Relaxed structures from a DFT study of these cases:
- bis(ethylcyclopentadienyl)ruthenium adsorbed on a full inhibitor layer of hexanethiol (bound by HexSH → C6H13S* + ½ H2; 5.6 per nm²) on bare TiN(100)
- the reaction Ru(EtCp)2 → C14H17Ru* + H* (by C-H scission, on the surface's metal atoms; Ru(EtCp)2 = bis(ethylcyclopentadienyl)ruthenium) at a full inhibitor layer of hexanethiol (bound by HexSH → C6H13S* + ½ H2; 5.6 per nm²) on bare TiN(100)
- the reaction [C6H13S]* + Ru(EtCp)2 → EtCp* + [C6H13S]Ru(EtCp) (Ru(EtCp)2 = bis(ethylcyclopentadienyl)ruthenium) at a full inhibitor layer of hexanethiol (bound by HexSH → C6H13S* + ½ H2; 5.6 per nm²) on bare TiN(100)
- bis(ethylcyclopentadienyl)ruthenium adsorbed on a full inhibitor layer of hexanethiol (bound by HexSH → C6H13S* + ½ H2; 5.6 per nm²), less one molecule per cell, on bare TiN(100)
- the reaction Ru(EtCp)2 → C14H17Ru* + H* (by C-H scission, on the surface's metal atoms; Ru(EtCp)2 = bis(ethylcyclopentadienyl)ruthenium) at a full inhibitor layer of hexanethiol (bound by HexSH → C6H13S* + ½ H2; 5.6 per nm²), less one molecule per cell, on bare TiN(100)
- the reaction [C6H13S]* + Ru(EtCp)2 → EtCp* + [C6H13S]Ru(EtCp) (Ru(EtCp)2 = bis(ethylcyclopentadienyl)ruthenium) at a full inhibitor layer of hexanethiol (bound by HexSH → C6H13S* + ½ H2; 5.6 per nm²), less one molecule per cell, on bare TiN(100)

They can include metastable forms and reference structures, such as a clean host or a free molecule. Learned potentials proposed many of the starting structures, and made any amorphous part.

A slab (C74H148N80RuS10Ti80), relaxed in r2SCAN+rVV10 with the first 80 atoms held:
393
Lattice="13.3585 0 0 0 13.3585 0 0 0 35" pbc="T T F"
N 0 0 6
N 6.679 0 6
Ti 4.676 0.668 6
Ti 11.355 0.668 6
N 2.672 1.336 6
N 9.351 1.336 6
Ti 0.668 2.004 6
Ti 7.347 2.004 6
N 5.343 2.672 6
N 12.023 2.672 6
Ti 3.34 3.34 6
Ti 10.019 3.34 6
N 1.336 4.008 6
N 8.015 4.008 6
Ti 6.011 4.676 6
Ti 12.691 4.676 6
N 4.008 5.343 6
N 10.687 5.343 6
Ti 2.004 6.011 6
Ti 8.683 6.011 6
N 0 6.679 6
N 6.679 6.679 6
Ti 4.676 7.347 6
Ti 11.355 7.347 6
N 2.672 8.015 6
N 9.351 8.015 6
Ti 0.668 8.683 6
Ti 7.347 8.683 6
N 5.343 9.351 6
N 12.023 9.351 6
Ti 3.34 10.019 6
Ti 10.019 10.019 6
N 1.336 10.687 6
N 8.015 10.687 6
Ti 6.011 11.355 6
Ti 12.691 11.355 6
N 4.008 12.023 6
N 10.687 12.023 6
Ti 2.004 12.691 6
Ti 8.683 12.691 6
Ti 0 0 8.112
Ti 6.679 0 8.112
N 4.676 0.668 8.112
N 11.355 0.668 8.112
Ti 2.672 1.336 8.112
Ti 9.351 1.336 8.112
N 0.668 2.004 8.112
N 7.347 2.004 8.112
Ti 5.343 2.672 8.112
Ti 12.023 2.672 8.112
N 3.34 3.34 8.112
N 10.019 3.34 8.112
Ti 1.336 4.008 8.112
Ti 8.015 4.008 8.112
N 6.011 4.676 8.112
N 12.691 4.676 8.112
Ti 4.008 5.343 8.112
Ti 10.687 5.343 8.112
N 2.004 6.011 8.112
N 8.683 6.011 8.112
Ti 0 6.679 8.112
Ti 6.679 6.679 8.112
N 4.676 7.347 8.112
N 11.355 7.347 8.112
Ti 2.672 8.015 8.112
Ti 9.351 8.015 8.112
N 0.668 8.683 8.112
N 7.347 8.683 8.112
Ti 5.343 9.351 8.112
Ti 12.023 9.351 8.112
N 3.34 10.019 8.112
N 10.019 10.019 8.112
Ti 1.336 10.687 8.112
Ti 8.015 10.687 8.112
N 6.011 11.355 8.112
N 12.691 11.355 8.112
Ti 4.008 12.023 8.112
Ti 10.687 12.023 8.112
N 2.004 12.691 8.112
N 8.683 12.691 8.112
Ti 4.687 0.673 10.224
Ti 11.342 0.661 10.235
Ti 0.679 2.009 10.223
Ti 7.334 1.997 10.235
Ti 3.326 3.333 10.235
Ti 10.03 3.345 10.222
Ti 6.022 4.681 10.223
Ti 12.677 4.669 10.235
Ti 2.015 6.017 10.223
Ti 8.67 6.004 10.235
Ti 4.662 7.34 10.235
Ti 11.366 7.353 10.223
Ti 0.654 8.676 10.235
Ti 7.359 8.689 10.222
Ti 3.351 10.024 10.224
Ti 10.006 10.012 10.235
Ti 5.998 11.348 10.235
Ti 12.702 11.36 10.223
Ti 1.99 12.684 10.235
Ti 8.694 12.696 10.223
N 13.352 0.008 10.266
N 2.675 1.326 10.269
N 9.345 1.344 10.266
N 5.337 2.68 10.266
N 12.027 2.662 10.268
N 1.33 4.016 10.266
N 8.019 3.998 10.269
N 4.011 5.333 10.269
N 10.681 5.352 10.266
N 0.004 6.669 10.269
N 6.673 6.687 10.266
N 2.665 8.023 10.266
N 9.355 8.005 10.268
N 5.347 9.341 10.269
N 12.016 9.359 10.266
N 1.339 10.677 10.269
N 8.009 10.695 10.266
N 4.001 12.031 10.266
N 10.691 12.013 10.268
N 6.683 13.349 10.269
N 11.286 0.636 12.292
N 4.734 0.698 12.259
N 0.727 2.034 12.257
N 7.279 1.972 12.293
N 3.272 3.308 12.293
N 10.079 3.37 12.254
N 12.623 4.644 12.293
N 6.071 4.706 12.257
N 2.063 6.041 12.258
N 8.615 5.98 12.293
N 4.607 7.315 12.293
N 11.414 7.377 12.256
N 0.599 8.651 12.292
N 7.407 8.714 12.255
N 3.398 10.048 12.259
N 9.951 9.987 12.292
N 5.943 11.323 12.292
N 12.749 11.385 12.258
N 1.935 12.658 12.292
N 8.742 12.721 12.257
Ti 13.349 0.023 12.375
Ti 2.686 1.313 12.372
Ti 9.343 1.358 12.374
Ti 12.037 2.65 12.371
Ti 5.335 2.694 12.376
Ti 1.327 4.03 12.376
Ti 8.03 3.985 12.371
Ti 4.022 5.32 12.371
Ti 10.678 5.367 12.375
Ti 0.014 6.656 12.371
Ti 6.671 6.701 12.374
Ti 2.663 8.038 12.375
Ti 9.365 7.993 12.371
Ti 5.357 9.329 12.37
Ti 12.013 9.374 12.375
Ti 1.349 10.664 12.372
Ti 8.007 10.709 12.374
Ti 3.998 12.045 12.375
Ti 10.7 12.001 12.372
Ti 6.693 13.336 12.371
S 3.587 0.078 14.515
S 12.944 1.419 14.513
S 8.948 2.755 14.508
S 4.933 4.084 14.514
S 0.924 5.424 14.515
S 10.276 6.766 14.513
S 6.271 8.096 14.507
S 2.249 9.432 14.514
S 11.603 10.774 14.515
S 7.602 12.102 14.511
H 10.76 0.617 15.171
H 6.768 1.952 15.173
H 2.751 3.273 15.167
H 12.099 4.617 15.169
H 8.093 5.961 15.169
H 4.087 7.289 15.151
H 0.059 8.632 15.154
H 9.418 9.974 15.169
H 5.419 11.294 15.161
H 1.4 12.631 15.157
C 11.719 0.755 15.684
C 7.728 2.095 15.683
C 3.707 3.415 15.682
C 13.056 4.759 15.684
C 9.049 6.105 15.685
C 5.041 7.433 15.67
C 1.013 8.77 15.675
C 10.375 10.113 15.684
C 6.375 11.435 15.677
C 2.354 12.773 15.677
H 8.082 1.107 15.988
H 4.063 2.426 15.981
H 0.052 3.771 15.986
H 9.405 5.119 15.99
H 5.395 6.446 15.977
H 1.363 7.781 15.978
H 10.727 9.124 15.985
H 6.729 10.446 15.978
H 2.706 11.784 15.98
H 12.072 13.124 15.982
H 1.779 1.29 16.547
H 7.171 3.979 16.543
H 8.483 7.987 16.547
H 4.471 9.314 16.532
H 0.446 10.649 16.544
H 5.816 13.316 16.543
H 11.152 2.63 16.561
H 3.135 5.289 16.557
H 12.488 6.637 16.554
H 9.81 11.991 16.555
C 2.192 0.332 16.879
C 11.568 1.672 16.889
C 7.58 3.021 16.879
C 3.55 4.33 16.886
C 12.899 5.678 16.886
C 8.891 7.029 16.883
C 4.877 8.355 16.868
C 0.853 9.689 16.877
C 10.22 11.032 16.887
C 6.22 12.355 16.877
H 3.183 0.543 17.299
H 12.563 1.883 17.3
H 8.575 3.229 17.293
H 4.542 4.541 17.304
H 0.533 5.888 17.304
H 9.883 7.237 17.304
H 5.866 8.561 17.297
H 1.844 9.895 17.299
H 11.212 11.239 17.305
H 7.212 12.559 17.299
H 2.982 7.57 17.531
H 9.688 0.882 17.592
H 5.692 2.252 17.581
H 1.665 3.539 17.579
H 11.012 4.894 17.578
H 7.001 6.248 17.568
H 12.317 8.917 17.567
H 8.331 10.249 17.576
H 4.324 11.588 17.566
H 0.305 12.905 17.574
C 3.982 7.758 17.945
C 10.696 1.072 17.985
C 6.7 2.436 17.976
C 2.67 3.729 17.977
C 12.017 5.083 17.977
C 8.003 6.438 17.972
C 13.325 9.096 17.966
C 9.335 10.437 17.977
C 5.328 11.773 17.968
C 1.311 13.092 17.97
H 4.374 6.777 18.239
H 11.097 0.092 18.271
H 7.091 1.454 18.268
H 3.07 2.75 18.265
H 12.414 4.103 18.268
H 8.399 5.459 18.268
H 0.355 8.112 18.251
H 9.73 9.457 18.269
H 5.715 10.795 18.276
H 1.709 12.11 18.255
H 4.845 0.306 18.865
H 0.776 1.581 18.942
H 10.19 2.933 18.943
H 6.197 4.303 18.923
H 2.151 5.588 18.931
H 11.503 6.945 18.929
H 7.484 8.303 18.915
H 3.454 9.617 18.901
H 12.816 10.953 18.931
H 8.825 12.301 18.929
C 1.219 0.614 19.209
C 10.601 1.956 19.222
C 6.609 3.328 19.206
C 2.57 4.615 19.212
C 11.917 5.97 19.211
C 7.894 7.328 19.203
C 3.86 8.637 19.182
C 13.235 9.978 19.204
C 9.231 11.323 19.213
C 5.231 12.688 19.181
H 2.234 0.839 19.561
H 11.613 2.153 19.601
H 7.622 3.528 19.58
H 3.581 4.822 19.587
H 12.927 6.172 19.59
H 8.902 7.53 19.591
H 4.862 8.834 19.587
H 0.892 10.18 19.572
H 10.24 11.518 19.6
H 6.241 12.879 19.567
H 8.751 1.145 19.949
H 4.764 2.517 19.935
H 0.729 3.791 19.948
H 10.069 5.153 19.938
H 6.041 6.513 19.915
H 1.995 7.817 19.855
H 7.374 10.511 19.922
H 3.362 11.916 19.907
H 11.399 9.155 19.956
H 12.769 13.118 19.99
C 9.757 1.35 20.335
C 5.77 2.723 20.321
C 1.735 4.006 20.33
C 11.074 5.364 20.325
C 7.042 6.726 20.312
C 2.991 8.019 20.268
C 12.41 9.365 20.328
C 8.376 10.718 20.318
C 4.358 12.148 20.305
C 0.424 13.342 20.344
H 3.406 7.044 20.544
H 10.176 0.376 20.612
H 6.191 1.749 20.592
H 2.163 3.036 20.608
H 11.498 4.393 20.605
H 7.463 5.756 20.598
H 12.839 8.393 20.595
H 8.793 9.746 20.601
H 0.872 12.375 20.6
H 4.766 11.196 20.665
H 3.828 0.726 21.13
H 9.216 3.2 21.337
H 5.216 4.562 21.338
H 1.184 5.855 21.328
H 10.521 7.213 21.321
H 6.476 8.578 21.305
H 2.471 9.874 21.259
H 11.874 11.208 21.347
H 7.817 12.567 21.316
H 13.236 1.813 21.382
C 6.919 7.608 21.547
C 2.871 8.887 21.508
C 4.224 13.124 21.466
C 0.345 0.848 21.595
C 9.655 2.228 21.575
C 5.667 3.593 21.566
C 1.632 4.887 21.567
C 10.967 6.245 21.562
C 12.323 10.237 21.573
C 8.257 11.595 21.557
H 5.194 13.321 21.931
H 1.342 1.049 21.998
H 10.642 2.411 22.009
H 6.654 3.784 21.996
H 2.619 5.082 21.996
H 11.953 6.437 21.995
H 7.899 7.797 21.994
H 3.844 9.037 21.981
H 13.315 10.424 21.992
H 9.237 11.782 22.005
H 3.554 12.74 22.235
H 9.034 1.76 22.343
H 5.056 3.113 22.334
H 1.019 4.417 22.34
H 10.351 5.775 22.332
H 6.289 7.142 22.309
H 2.212 8.439 22.256
H 11.718 9.762 22.349
H 7.628 11.124 22.317
H 13.119 0.359 22.378
H 1.985 11.209 23.141
H 5.166 11.47 23.418
C 4.811 10.616 23.974
H 6.649 9.345 24.152
C 2.299 11.322 24.187
H 2.62 12.362 24.292
C 5.599 9.488 24.359
C 3.468 10.419 24.438
H 4.607 0.194 24.761
H 0.69 10.063 24.924
H 0.309 11.781 24.904
C 4.751 8.585 25.067
C 3.443 9.155 25.115
C 1.104 11.059 25.093
H 3.915 1.745 25.267
H 5.046 7.638 25.495
C 4.524 0.899 25.591
H 2.581 8.71 25.587
H 5.525 1.278 25.805
Ru 4.831 10.49 26.14
H 1.392 11.129 26.145
H 6.739 12.656 26.53
H 2.87 13.317 26.611
C 3.913 0.224 26.813
C 6.028 12.05 27.072
C 4.64 12.352 27.26
H 3.886 0.94 27.644
H 7.275 10.313 27.737
C 6.315 10.806 27.711
C 4.079 11.277 28.023
C 5.108 10.326 28.301
H 3.048 11.206 28.337
H 4.992 9.408 28.855

A slab (C74H148N80RuS10Ti80), relaxed in r2SCAN+rVV10 with the first 80 atoms held:
393
Lattice="13.3585 0 0 0 13.3585 0 0 0 35" pbc="T T F"
N 0 0 6
N 6.679 0 6
Ti 4.676 0.668 6
Ti 11.355 0.668 6
N 2.672 1.336 6
N 9.351 1.336 6
Ti 0.668 2.004 6
Ti 7.347 2.004 6
N 5.343 2.672 6
N 12.023 2.672 6
Ti 3.34 3.34 6
Ti 10.019 3.34 6
N 1.336 4.008 6
N 8.015 4.008 6
Ti 6.011 4.676 6
Ti 12.691 4.676 6
N 4.008 5.343 6
N 10.687 5.343 6
Ti 2.004 6.011 6
Ti 8.683 6.011 6
N 0 6.679 6
N 6.679 6.679 6
Ti 4.676 7.347 6
Ti 11.355 7.347 6
N 2.672 8.015 6
N 9.351 8.015 6
Ti 0.668 8.683 6
Ti 7.347 8.683 6
N 5.343 9.351 6
N 12.023 9.351 6
Ti 3.34 10.019 6
Ti 10.019 10.019 6
N 1.336 10.687 6
N 8.015 10.687 6
Ti 6.011 11.355 6
Ti 12.691 11.355 6
N 4.008 12.023 6
N 10.687 12.023 6
Ti 2.004 12.691 6
Ti 8.683 12.691 6
Ti 0 0 8.112
Ti 6.679 0 8.112
N 4.676 0.668 8.112
N 11.355 0.668 8.112
Ti 2.672 1.336 8.112
Ti 9.351 1.336 8.112
N 0.668 2.004 8.112
N 7.347 2.004 8.112
Ti 5.343 2.672 8.112
Ti 12.023 2.672 8.112
N 3.34 3.34 8.112
N 10.019 3.34 8.112
Ti 1.336 4.008 8.112
Ti 8.015 4.008 8.112
N 6.011 4.676 8.112
N 12.691 4.676 8.112
Ti 4.008 5.343 8.112
Ti 10.687 5.343 8.112
N 2.004 6.011 8.112
N 8.683 6.011 8.112
Ti 0 6.679 8.112
Ti 6.679 6.679 8.112
N 4.676 7.347 8.112
N 11.355 7.347 8.112
Ti 2.672 8.015 8.112
Ti 9.351 8.015 8.112
N 0.668 8.683 8.112
N 7.347 8.683 8.112
Ti 5.343 9.351 8.112
Ti 12.023 9.351 8.112
N 3.34 10.019 8.112
N 10.019 10.019 8.112
Ti 1.336 10.687 8.112
Ti 8.015 10.687 8.112
N 6.011 11.355 8.112
N 12.691 11.355 8.112
Ti 4.008 12.023 8.112
Ti 10.687 12.023 8.112
N 2.004 12.691 8.112
N 8.683 12.691 8.112
Ti 4.686 0.673 10.224
Ti 11.341 0.661 10.235
Ti 0.679 2.009 10.224
Ti 7.334 1.997 10.235
Ti 3.327 3.333 10.235
Ti 10.03 3.345 10.223
Ti 6.022 4.681 10.223
Ti 12.678 4.669 10.235
Ti 2.015 6.017 10.224
Ti 8.67 6.005 10.235
Ti 4.662 7.34 10.235
Ti 11.366 7.353 10.223
Ti 0.655 8.676 10.236
Ti 7.359 8.689 10.223
Ti 3.35 10.024 10.224
Ti 10.006 10.012 10.235
Ti 5.998 11.348 10.235
Ti 12.702 11.36 10.223
Ti 1.99 12.684 10.235
Ti 8.694 12.696 10.223
N 13.352 0.008 10.266
N 2.675 1.326 10.269
N 9.345 1.344 10.265
N 5.337 2.68 10.266
N 12.026 2.662 10.268
N 1.33 4.016 10.266
N 8.019 3.998 10.268
N 4.011 5.333 10.269
N 10.681 5.352 10.266
N 0.004 6.669 10.269
N 6.673 6.687 10.266
N 2.666 8.023 10.266
N 9.355 8.005 10.268
N 5.347 9.341 10.269
N 12.017 9.359 10.266
N 1.339 10.677 10.269
N 8.009 10.695 10.266
N 4.001 12.031 10.266
N 10.69 12.013 10.268
N 6.683 13.349 10.269
N 11.286 0.636 12.291
N 4.734 0.697 12.26
N 0.726 2.034 12.258
N 7.279 1.972 12.293
N 3.272 3.308 12.293
N 10.078 3.37 12.255
N 12.623 4.644 12.293
N 6.07 4.706 12.257
N 2.063 6.041 12.258
N 8.616 5.98 12.293
N 4.608 7.315 12.293
N 11.413 7.377 12.257
N 0.6 8.651 12.293
N 7.407 8.714 12.255
N 3.398 10.048 12.258
N 9.951 9.987 12.293
N 5.943 11.323 12.292
N 12.749 11.385 12.258
N 1.935 12.659 12.291
N 8.742 12.721 12.257
Ti 13.349 0.023 12.374
Ti 2.686 1.313 12.371
Ti 9.342 1.358 12.374
Ti 5.335 2.694 12.376
Ti 12.036 2.65 12.371
Ti 1.327 4.03 12.376
Ti 8.029 3.985 12.371
Ti 4.022 5.32 12.371
Ti 10.678 5.367 12.376
Ti 0.014 6.656 12.372
Ti 6.671 6.701 12.374
Ti 2.663 8.038 12.376
Ti 9.365 7.993 12.371
Ti 5.358 9.328 12.37
Ti 12.013 9.374 12.376
Ti 1.349 10.663 12.371
Ti 8.007 10.71 12.374
Ti 3.998 12.045 12.375
Ti 10.701 12 12.371
Ti 6.693 13.336 12.371
S 3.58 0.08 14.514
S 12.935 1.422 14.511
S 8.944 2.755 14.509
S 4.934 4.083 14.514
S 0.925 5.423 14.514
S 10.276 6.763 14.515
S 6.274 8.094 14.508
S 2.258 9.43 14.515
S 11.608 10.771 14.516
S 7.601 12.101 14.511
H 5.416 11.29 15.149
H 1.387 12.638 15.141
H 10.748 0.623 15.161
H 6.765 1.951 15.176
H 2.753 3.273 15.167
H 12.101 4.619 15.171
H 8.095 5.956 15.175
H 4.093 7.283 15.161
H 0.074 8.624 15.168
H 9.425 9.966 15.171
C 11.705 0.76 15.677
C 7.725 2.09 15.685
C 3.71 3.414 15.683
C 13.058 4.76 15.685
C 9.053 6.1 15.688
C 5.049 7.428 15.676
C 1.03 8.765 15.684
C 10.381 10.11 15.687
C 6.369 11.434 15.67
C 2.337 12.778 15.668
H 8.08 1.101 15.983
H 4.065 2.424 15.981
H 0.054 3.771 15.986
H 9.41 5.113 15.991
H 5.405 6.441 15.98
H 1.385 7.777 15.985
H 10.736 9.123 15.992
H 6.724 10.447 15.976
H 2.685 11.79 15.975
H 12.056 13.128 15.976
H 1.764 1.3 16.529
H 4.475 9.305 16.543
H 5.803 13.316 16.53
H 11.134 2.633 16.554
H 7.169 3.969 16.558
H 3.143 5.288 16.559
H 12.493 6.637 16.557
H 8.485 7.978 16.557
H 0.46 10.642 16.553
H 9.814 11.991 16.55
C 2.169 0.341 16.866
C 11.553 1.677 16.881
C 7.58 3.009 16.887
C 3.554 4.328 16.887
C 12.906 5.679 16.888
C 8.898 7.021 16.889
C 4.89 8.348 16.876
C 0.873 9.685 16.885
C 10.221 11.032 16.886
C 6.202 12.354 16.869
H 3.158 0.548 17.294
H 12.548 1.891 17.29
H 8.576 3.216 17.299
H 4.546 4.535 17.307
H 0.541 5.888 17.303
H 9.892 7.232 17.305
H 5.882 8.561 17.295
H 1.866 9.896 17.303
H 11.212 11.239 17.309
H 7.189 12.556 17.303
H 4.298 11.582 17.525
H 9.675 0.887 17.595
H 5.694 2.234 17.588
H 1.665 3.544 17.577
H 11.02 4.894 17.585
H 7.014 6.235 17.586
H 3.006 7.557 17.562
H 12.346 8.9 17.58
H 8.329 10.249 17.564
H 0.272 12.927 17.55
C 5.294 11.769 17.945
C 10.686 1.075 17.981
C 6.702 2.417 17.982
C 2.671 3.729 17.976
C 12.027 5.083 17.981
C 8.019 6.426 17.984
C 4.01 7.747 17.963
C 13.351 9.089 17.978
C 9.33 10.441 17.973
C 1.277 13.107 17.952
H 4.409 6.766 18.249
H 1.666 12.123 18.238
H 11.088 0.095 18.263
H 7.095 1.434 18.271
H 3.066 2.747 18.261
H 12.425 4.103 18.27
H 8.418 5.448 18.276
H 0.39 8.11 18.269
H 9.725 9.462 18.27
H 5.68 10.791 18.255
H 4.798 0.299 18.845
H 0.745 1.598 18.922
H 10.18 2.932 18.949
H 6.213 4.286 18.932
H 2.16 5.586 18.936
H 11.515 6.944 18.937
H 7.503 8.29 18.93
H 3.478 9.597 18.934
H 12.837 10.952 18.928
H 8.808 12.307 18.915
C 1.185 0.631 19.19
C 10.603 1.958 19.22
C 6.611 3.305 19.216
C 2.576 4.611 19.213
C 11.931 5.969 19.216
C 7.918 7.317 19.215
C 3.904 8.623 19.204
C 13.253 9.978 19.211
C 9.215 11.33 19.204
C 5.172 12.676 19.16
H 2.2 0.854 19.543
H 11.62 2.164 19.58
H 7.623 3.491 19.602
H 3.589 4.814 19.587
H 12.943 6.171 19.592
H 8.929 7.521 19.594
H 4.913 8.831 19.586
H 0.906 10.182 19.587
H 10.22 11.529 19.599
H 6.173 12.859 19.575
H 3.279 11.913 19.83
H 4.747 2.517 19.922
H 6.072 6.502 19.946
H 2.064 7.784 19.921
H 11.411 9.154 19.949
H 7.357 10.507 19.896
H 8.773 1.138 19.989
H 0.734 3.792 19.952
H 10.088 5.149 19.952
H 12.733 13.136 19.968
C 0.387 0.003 20.325
C 5.75 2.71 20.321
C 1.742 4.002 20.331
C 11.095 5.36 20.334
C 7.077 6.714 20.333
C 3.07 7.988 20.307
C 12.416 9.374 20.331
C 8.353 10.725 20.304
C 4.268 12.126 20.254
C 9.788 1.346 20.351
H 10.216 0.372 20.614
H 6.153 1.73 20.601
H 2.166 3.03 20.605
H 11.52 4.389 20.609
H 7.5 5.744 20.615
H 3.498 7.012 20.559
H 12.846 8.408 20.616
H 8.774 9.757 20.594
H 4.66 11.162 20.6
H 0.835 12.396 20.584
H 3.77 0.698 21.113
H 5.23 4.57 21.314
H 1.2 5.85 21.337
H 10.547 7.208 21.336
H 6.525 8.568 21.326
H 11.838 11.221 21.32
H 7.767 12.573 21.29
H 13.201 1.838 21.355
H 9.25 3.184 21.376
H 2.525 9.81 21.36
C 4.128 13.076 21.435
C 8.211 11.605 21.537
C 0.304 0.871 21.573
C 9.717 2.22 21.595
C 5.642 3.588 21.56
C 1.645 4.879 21.572
C 10.993 6.239 21.573
C 6.969 7.598 21.568
C 2.973 8.833 21.567
C 12.308 10.264 21.562
H 5.089 13.226 21.931
H 1.298 1.068 21.983
H 10.716 2.423 21.99
H 6.623 3.75 22.017
H 2.633 5.067 21.999
H 11.981 6.428 22.002
H 7.954 7.788 22.002
H 3.959 9.009 22.003
H 13.296 10.481 21.977
H 9.183 11.801 21.999
H 3.425 12.697 22.18
H 4.995 3.134 22.313
H 1.032 4.41 22.344
H 10.379 5.768 22.344
H 6.35 7.133 22.338
H 2.363 8.341 22.328
H 11.714 9.788 22.346
H 7.575 11.132 22.289
H 13.07 0.386 22.353
H 9.138 1.739 22.385
H 6.846 1.259 23.044
H 4.675 11.166 23.286
H 2.04 11.728 23.587
H 1.535 10.059 23.726
H 6.604 13.049 23.836
H 4.547 1.185 23.921
C 6.661 0.769 24.002
C 4.51 10.724 24.257
C 1.903 10.914 24.306
H 7.524 0.963 24.643
C 5.373 1.281 24.632
H 5.474 2.355 24.839
H 13.275 11.587 24.841
H 6.575 10.148 24.904
C 3.234 10.556 24.888
C 5.517 10.182 25.11
C 0.85 11.307 25.333
C 4.992 0.58 25.896
H 2.771 0.823 25.923
H 1.195 12.15 25.934
H 0.629 10.482 26.012
C 3.47 9.896 26.138
Ru 4.501 11.818 26.144
C 4.873 9.67 26.276
C 3.662 0.455 26.41
H 6.948 13.305 26.787
C 5.874 0 26.864
H 2.716 9.608 26.852
H 5.357 9.18 27.105
C 3.722 13.16 27.677
C 5.093 12.878 27.958
H 2.885 12.937 28.319
H 5.473 12.405 28.849
